Relaxed structures from a DFT study of a recoiling N atom in Si3N4; β-Si3N4 structure, off the threefold axes, bonded to 3 Si, 182-atom cell at 0 K, 27° from pointing at a bonded neighbour, on a line that passes 0.8 Å from the Si atom 1.5 Å ahead

They can include metastable forms, forms that only their symmetry keeps from distorting, and reference structures, such as a clean host or a free molecule. Many lattices were held, and may come from another functional. Learned potentials proposed many of the starting structures, and made any amorphous part.

A supercell after a recoil (104 N and 78 Si atoms), relaxed in r2SCAN:
182
Lattice="11.4032 6.5836 0 11.4032 -6.5836 2.9051 7.6021 0 -11.6204" pbc="T T T"
Si 12.998 1.46 -10.894
N 11.419 2.149 -10.865
N 16.228 2.106 -10.885
Si 18.737 3.83 -10.897
N 20.365 4.468 -10.872
Si 10.025 1.112 -10.722
N 11.454 -2.34 -9.468
N 14.148 -2.226 -9.459
Si 12.745 -1.184 -9.458
N 19.053 -2.25 -9.44
Si 17.445 -1.616 -9.432
Si 20.419 -1.208 -9.423
N 17.595 0.121 -9.434
N 13.839 1.897 -9.442
N 21.368 2.174 -9.43
Si 15.415 2.607 -9.433
Si 23.172 2.554 -9.432
Si 21.192 4.11 -9.432
N 15.209 4.321 -9.428
N 17.964 4.328 -9.435
Si 16.577 5.374 -9.435
N 12.454 -0.171 -8.099
Si 10.051 1.111 -8.114
Si 16.783 -5.075 -7.97
N 15.209 -4.391 -7.996
Si 22.613 -2.721 -7.953
N 16.679 -2.145 -7.999
N 24.196 -2.021 -7.962
N 20.467 -0.226 -7.99
N 28.017 -0.243 -7.972
Si 17.604 1.065 -7.98
Si 25.299 1.096 -7.958
Si 12.94 1.49 -8.014
N 23.829 2.03 -7.961
N 16.223 2.104 -7.984
N 18.983 2.124 -7.98
N 11.387 2.212 -7.98
Si 18.741 3.836 -7.966
N 20.371 4.478 -7.992
N 16.64 6.286 -7.971
N 20.023 -4.457 -7.942
Si 14.977 -2.581 -7.935
Si 20.576 1.489 -7.927
N 14.52 -1.127 -6.99
N 11.443 -2.238 -6.587
Si 9.849 -1.57 -6.572
Si 12.839 -1.127 -6.602
N 9.957 0.155 -6.609
N 13.81 1.885 -6.554
N 17.631 -4.673 -6.506
Si 19.202 -3.942 -6.511
N 19.015 -2.225 -6.518
N 21.798 -2.192 -6.521
Si 17.396 -1.591 -6.529
Si 25.03 -1.575 -6.509
Si 20.392 -1.19 -6.519
N 17.605 0.134 -6.526
N 25.246 0.141 -6.504
N 21.448 1.939 -6.511
Si 15.4 2.58 -6.533
Si 23.059 2.635 -6.508
N 15.204 4.303 -6.518
N 17.987 4.346 -6.513
Si 13.619 4.992 -6.497
Si 16.577 5.351 -6.517
N 14.107 -2.562 -6.337
Si 16.831 -5.164 -5.051
N 12.432 -4.501 -5.053
N 20.024 -4.465 -5.089
Si 22.593 -2.677 -5.061
N 16.591 -2.064 -5.052
N 9.006 -2.028 -5.105
N 24.189 -2.005 -5.057
N 5.21 -0.279 -5.071
N 12.771 -0.272 -5.065
N 20.426 -0.25 -5.064
Si 10.028 1.081 -5.126
Si 17.631 1.086 -5.077
Si 12.991 1.44 -5.085
Si 20.613 1.471 -5.054
N 8.641 2.118 -5.077
N 11.404 2.129 -5.09
N 16.224 2.099 -5.081
N 19.016 2.134 -5.074
Si 11.2 3.844 -5.066
Si 18.822 3.852 -5.075
N 15.241 -4.529 -4.968
Si 25.241 1.062 -5.034
N 12.789 4.54 -5.043
Si 15.045 -2.83 -4.942
N 10 0.141 -3.65
N 17.662 -4.699 -3.603
Si 11.635 -3.984 -3.6
Si 19.237 -3.979 -3.622
N 11.422 -2.272 -3.622
N 19.021 -2.258 -3.613
N 21.8 -2.2 -3.601
Si 9.834 -1.585 -3.642
Si 17.428 -1.589 -3.612
Si 5.194 -1.228 -3.622
Si 12.803 -1.232 -3.632
Si 20.39 -1.203 -3.608
N 17.61 0.137 -3.622
N 25.201 0.127 -3.572
N 6.251 1.893 -3.613
N 13.835 1.903 -3.633
N 21.448 1.909 -3.603
Si 7.835 2.602 -3.622
Si 15.422 2.598 -3.628
N 10.401 4.349 -3.611
N 15.218 4.314 -3.606
N 18.009 4.348 -3.625
Si 13.626 4.997 -3.59
N 14.206 -2.255 -3.546
Si 16.814 -5.139 -2.157
Si 7.411 -2.736 -2.172
N 8.999 -2.038 -2.181
N 5.214 -0.278 -2.173
N 12.832 -0.274 -2.166
N 20.42 -0.26 -2.153
Si 10.035 1.084 -2.19
Si 17.647 1.082 -2.17
Si 5.407 1.446 -2.165
Si 13.002 1.448 -2.186
Si 20.614 1.461 -2.151
N 8.638 2.107 -2.168
N 11.415 2.131 -2.169
N 16.233 2.093 -2.173
N 19.02 2.132 -2.166
Si 11.207 3.85 -2.163
Si 13.842 -5.501 -2.12
N 12.443 -4.477 -2.142
N 15.225 -4.459 -2.115
Si 15.015 -2.743 -2.11
N 16.601 -2.043 -2.149
N 12.791 4.558 -2.131
N 13.808 -6.447 -0.659
N 10.053 -4.669 -0.703
Si 11.642 -3.971 -0.691
N 19.029 -2.267 -0.703
N 6.594 -2.241 -0.723
N 11.432 -2.249 -0.697
N 14.207 -2.236 -0.669
Si 9.829 -1.593 -0.723
Si 17.44 -1.596 -0.704
Si 5.189 -1.227 -0.727
Si 12.814 -1.209 -0.706
Si 20.402 -1.215 -0.706
N 10.006 0.134 -0.729
N 17.635 0.125 -0.721
N 6.246 1.899 -0.718
N 13.834 1.912 -0.725
Si 7.827 2.608 -0.72
Si 15.43 2.592 -0.727
N 15.214 4.307 -0.695
N 10.38 4.358 -0.721
Si 13.626 5.005 -0.669
N 2.381 0.142 -0.605
Si 7.395 -2.732 0.743
N 8.993 -2.043 0.731
N 5.169 -0.261 0.704
N 20.424 -0.258 0.741
Si 10.004 1.063 0.732
Si 17.684 1.056 0.734
Si 12.967 1.478 0.697
Si 20.621 1.468 0.749
N 16.236 2.024 0.717
N 11.38 2.119 0.733
N 19.025 2.135 0.733
Si 13.836 -5.505 0.812
N 12.445 -4.475 0.765
N 15.22 -4.463 0.779
Si 15.018 -2.746 0.772
N 16.601 -2.037 0.753
N 12.874 -0.236 0.759
N 10.056 -4.676 2.197
Si 11.636 -3.973 2.211
N 19.022 -2.26 2.199
N 14.213 -2.226 2.212
Si 17.434 -1.584 2.206
Si 20.384 -1.195 2.197
N 17.642 0.136 2.203
